Relaxed structures: P63/mmc Sr(0001) on Cmce BaSiN2(010)

8 cells of Sr(0001) on 3 of BaSiN2(010), with [1-100] along [001]; the film is strained by +2.3% and −1.8% in the plane and −0.1% along its normal. The learned potential PET-MAD placed the film on the substrate, for up to three pairs of terminations. DFT then relaxed up to 6 Å on each side of the interface, with the rest of the substrate held and the rest of the film rigid, and the same atoms of each slab alone.

The interface (Ba48N96Si48Sr32), relaxed in r2SCAN+rVV10:
224
Lattice="0 7.5741 0 -16.7983 0 0 0 0 48" pbc="T T F"
Ba -13.994 0.371 6.823
Ba -8.394 0.371 6.823
Ba -2.795 0.371 6.823
Ba -16.794 3.434 6.817
Ba -11.195 3.434 6.817
Ba -5.595 3.434 6.817
N -11.199 0.67 7.531
N -5.6 0.67 7.531
N 0 0.67 7.531
N -13.997 3.132 7.533
N -8.398 3.132 7.533
N -2.798 3.132 7.533
N -15.398 5.685 7.619
N -12.597 5.688 7.616
N -9.798 5.685 7.619
N -6.998 5.688 7.616
N -4.199 5.685 7.619
N -1.398 5.688 7.616
Si -13.996 4.818 8.098
Si -8.396 4.818 8.098
Si -2.797 4.818 8.098
Si -16.796 6.558 8.097
Si -11.197 6.558 8.097
Si -5.598 6.558 8.097
Si -16.796 1.087 9.258
Si -11.196 1.087 9.258
Si -5.597 1.087 9.258
Si -13.995 2.716 9.259
Si -8.396 2.716 9.259
Si -2.796 2.716 9.259
N -15.395 1.901 9.821
N -12.597 1.9 9.822
N -9.796 1.901 9.821
N -6.998 1.9 9.822
N -4.196 1.901 9.821
N -1.398 1.9 9.822
N -13.996 4.391 9.83
N -8.396 4.391 9.83
N -2.797 4.391 9.83
N -16.797 6.987 9.828
N -11.197 6.987 9.828
N -5.598 6.987 9.828
Ba -11.198 4.317 10.553
Ba -5.598 4.317 10.553
Ba 0.001 4.317 10.553
Ba -13.995 7.06 10.55
Ba -8.395 7.06 10.55
Ba -2.796 7.06 10.55
Ba -11.199 0.492 12.5
Ba -5.599 0.492 12.5
Ba 0 0.492 12.5
Ba -13.999 3.295 12.5
Ba -8.399 3.295 12.5
Ba -2.8 3.295 12.5
N -13.999 0.611 13.215
N -8.399 0.611 13.215
N -2.8 0.611 13.215
N -11.199 3.176 13.215
N -5.599 3.176 13.215
N 0 3.176 13.215
N -15.398 5.681 13.265
N -12.599 5.681 13.265
N -9.799 5.681 13.265
N -6.999 5.681 13.265
N -4.2 5.681 13.265
N -1.4 5.681 13.265
Si -11.199 4.85 13.81
Si -5.599 4.85 13.81
Si 0 4.85 13.81
Si -13.999 6.511 13.81
Si -8.399 6.511 13.81
Si -2.8 6.511 13.81
Si -13.999 1.063 14.931
Si -8.399 1.063 14.931
Si -2.8 1.063 14.931
Si -11.199 2.724 14.931
Si -5.599 2.724 14.931
Si 0 2.724 14.931
N -15.398 1.893 15.476
N -12.599 1.893 15.476
N -9.799 1.893 15.476
N -6.999 1.893 15.476
N -4.2 1.893 15.476
N -1.4 1.893 15.476
N -11.199 4.398 15.525
N -5.599 4.398 15.525
N 0 4.398 15.525
N -13.999 6.963 15.525
N -8.399 6.963 15.525
N -2.8 6.963 15.525
Ba -13.999 4.279 16.241
Ba -8.399 4.279 16.241
Ba -2.8 4.279 16.241
Ba -11.199 7.082 16.241
Ba -5.599 7.082 16.241
Ba 0 7.082 16.241
Ba -13.999 0.492 18.185
Ba -8.399 0.492 18.185
Ba -2.8 0.492 18.185
Ba -11.199 3.295 18.185
Ba -5.599 3.295 18.185
Ba 0 3.295 18.185
N -11.199 0.611 18.901
N -5.599 0.611 18.901
N 0 0.611 18.901
N -13.999 3.176 18.901
N -8.399 3.176 18.901
N -2.8 3.176 18.901
N -15.398 5.681 18.95
N -12.599 5.681 18.95
N -9.799 5.681 18.95
N -6.999 5.681 18.95
N -4.2 5.681 18.95
N -1.4 5.681 18.95
Si -13.999 4.85 19.495
Si -8.399 4.85 19.495
Si -2.8 4.85 19.495
Si -11.199 6.511 19.495
Si -5.599 6.511 19.495
Si 0 6.511 19.495
Si -11.199 1.063 20.616
Si -5.599 1.063 20.616
Si 0 1.063 20.616
Si -13.999 2.724 20.616
Si -8.399 2.724 20.616
Si -2.8 2.724 20.616
N -15.398 1.893 21.161
N -12.599 1.893 21.161
N -9.799 1.893 21.161
N -6.999 1.893 21.161
N -4.2 1.893 21.161
N -1.4 1.893 21.161
N -13.999 4.398 21.21
N -8.399 4.398 21.21
N -2.8 4.398 21.21
N -11.199 6.963 21.21
N -5.599 6.963 21.21
N 0 6.963 21.21
Ba -11.199 4.279 21.926
Ba -5.599 4.279 21.926
Ba 0 4.279 21.926
Ba -13.999 7.082 21.926
Ba -8.399 7.082 21.926
Ba -2.8 7.082 21.926
Ba -0.002 0.488 23.832
Ba -8.401 3.292 23.832
Ba -11.201 0.497 23.855
Ba -5.601 0.496 23.855
Ba -14.001 3.283 23.854
Ba -2.802 3.283 23.854
N -14.018 0.61 24.607
N -2.788 0.609 24.606
N -11.188 3.169 24.606
N -5.619 3.168 24.607
N -15.406 5.653 24.647
N -12.601 5.678 24.616
N -9.798 5.698 24.647
N -7.006 5.699 24.648
N -4.203 5.675 24.616
N -1.399 5.654 24.646
N -8.403 0.669 24.654
N -0.004 3.109 24.654
Si -0.004 4.792 25.182
Si -11.202 4.853 25.175
Si -5.603 4.853 25.175
Si -14.003 6.499 25.175
Si -2.803 6.498 25.175
Si -8.403 6.56 25.182
Si -13.996 1.038 26.33
Si -2.812 1.038 26.329
Si -11.211 2.74 26.328
Si -5.597 2.739 26.33
Si -8.404 1.068 26.417
Si -0.005 2.71 26.417
N -15.388 1.859 26.948
N -12.603 1.89 26.874
N -9.819 1.919 26.947
N -6.989 1.919 26.948
N -4.205 1.887 26.874
N -1.42 1.859 26.947
N -11.216 4.41 26.895
N -5.591 4.41 26.895
N -0.005 4.394 26.906
N -13.99 6.942 26.895
N -2.816 6.941 26.895
N -8.404 6.958 26.906
Ba -8.404 4.349 27.378
Ba -0.005 7.003 27.375
Ba -14.011 4.298 27.58
Ba -2.799 4.297 27.581
Ba -11.198 7.053 27.579
Ba -5.611 7.053 27.578
Sr -14.574 1.242 29.535
Sr -2.246 1.236 29.529
Sr -10.649 2.543 29.526
Sr -6.171 2.535 29.532
Sr -0.011 5.062 31.151
Sr -8.409 6.293 31.159
Sr -12.61 5.681 31.416
Sr -4.216 5.683 31.415
Sr -0.016 1.569 33.633
Sr -12.615 1.882 33.698
Sr -4.222 1.874 33.695
Sr -8.416 2.176 33.658
Sr -14.742 5.556 34.7
Sr -2.086 5.554 34.699
Sr -10.485 5.766 34.705
Sr -6.342 5.764 34.706
Sr -14.714 0.592 37.953
Sr -10.514 0.592 37.953
Sr -6.314 0.592 37.953
Sr -2.115 0.592 37.953
Sr -12.614 4.379 37.953
Sr -8.414 4.379 37.953
Sr -4.215 4.379 37.953
Sr -0.015 4.379 37.953
Sr -12.614 1.932 41.39
Sr -8.414 1.932 41.39
Sr -4.214 1.932 41.39
Sr -0.015 1.932 41.39
Sr -14.713 5.719 41.39
Sr -10.514 5.719 41.39
Sr -6.314 5.719 41.39
Sr -2.115 5.719 41.39

The strained slab of P63/mmc Sr(0001) alone (Sr32), relaxed in r2SCAN+rVV10:
32
Lattice="0 7.5741 0 -16.7983 0 0 0 0 24" pbc="T T F"
Sr -14.708 0.632 6.806
Sr -10.509 0.632 6.806
Sr -6.309 0.632 6.806
Sr -2.11 0.632 6.806
Sr -12.609 4.419 6.806
Sr -8.409 4.419 6.806
Sr -4.21 4.419 6.806
Sr -0.01 4.419 6.806
Sr -12.612 1.981 10.246
Sr -8.412 1.981 10.246
Sr -4.213 1.981 10.246
Sr -0.013 1.981 10.246
Sr -14.712 5.769 10.246
Sr -10.512 5.769 10.246
Sr -6.313 5.769 10.246
Sr -2.113 5.769 10.246
Sr -14.711 0.574 13.757
Sr -10.512 0.574 13.757
Sr -6.312 0.574 13.757
Sr -2.113 0.574 13.757
Sr -12.612 4.361 13.757
Sr -8.412 4.361 13.757
Sr -4.213 4.361 13.757
Sr -0.013 4.361 13.757
Sr -12.611 1.913 17.194
Sr -8.412 1.913 17.194
Sr -4.212 1.913 17.194
Sr -0.013 1.913 17.194
Sr -14.711 5.7 17.194
Sr -10.512 5.7 17.194
Sr -6.312 5.7 17.194
Sr -2.112 5.7 17.194
